Relaxed structures from a DFT study of these cases:
- bulk polar (Pca21) HfO2; stress-free
- bulk fluorite-type CoSi2; stress-free
- a shorted capacitor of polar (Pca21) HfO2 (001) between Co-ended CoSi2(001) electrodes; 8 cation planes thick, fluorite-type CoSi2 strained to fit the film, abrupt single-domain model

They can include metastable forms, forms that only their symmetry keeps from distorting, and reference structures, such as a clean host or a free molecule. Many lattices were held, and may come from another functional. Learned potentials proposed many of the starting structures, and made any amorphous part.

A periodic stack of film and electrode (8 Co, 16 Hf, 32 O and 12 Si atoms), relaxed in r2SCAN+rVV10 with its third lattice vector free:
68
Lattice="0 5.0118 0 -5.2214 0 0 0.0143 0.0087 29.8919" pbc="T T T"
O -1.933 0.901 0.551
O -4.544 1.596 0.552
O -1.256 3.536 1.224
O -3.866 3.972 1.225
Hf -5.048 2.574 2.49
Hf -2.437 4.936 2.49
O -0.666 0.85 3.092
O -3.277 1.648 3.093
O -1.364 3.533 3.719
O -3.975 3.976 3.719
Hf -2.785 2.601 5.008
Hf -0.175 4.909 5.008
O -1.952 0.852 5.592
O -4.563 1.646 5.592
O -1.252 3.533 6.237
O -3.863 3.978 6.237
Hf -5.049 2.595 7.517
Hf -2.439 4.916 7.517
O -0.658 0.846 8.097
O -3.269 1.652 8.097
O -1.362 3.531 8.749
O -3.973 3.98 8.749
Hf -2.791 2.596 10.025
Hf -0.18 4.914 10.025
O -1.972 0.833 10.583
O -4.582 1.665 10.583
O -1.262 3.525 11.264
O -3.873 3.985 11.264
Hf -5.044 2.593 12.524
Hf -2.433 4.918 12.524
O -0.613 0.796 13.018
O -3.224 1.704 13.018
O -1.339 3.51 13.779
O -3.95 4.001 13.779
Hf -2.807 2.581 14.988
Hf -0.196 4.931 14.988
O -2.097 0.694 15.304
O -4.707 1.805 15.305
O -1.321 3.481 16.303
O -3.932 4.029 16.303
O -0.48 0.627 17.337
O -3.09 1.874 17.342
Hf -5.046 2.524 17.339
Hf -2.437 4.989 17.333
Co -2.753 2.512 19.109
Co -0.154 5.015 19.108
Si -4.066 3.766 20.434
Si -1.454 3.761 20.426
Si -4.072 1.257 20.479
Si -1.46 1.26 20.501
Co -0.145 2.526 21.883
Co -2.757 5.002 21.881
Si -4.063 1.255 23.227
Si -1.454 1.259 23.246
Si -4.063 3.765 23.289
Si -1.452 3.763 23.284
Co -0.14 0.077 24.704
Co -2.767 2.437 24.703
Si -4.067 3.76 25.911
Si -1.457 3.766 25.905
Si -1.456 1.253 26.247
Si -4.068 1.261 26.263
Co -0.162 2.726 27.458
Co -2.769 4.802 27.458
O -1.496 3.721 28.613
O -4.107 3.805 28.615
Hf -2.779 2.676 29.877
Hf -0.168 4.851 29.877
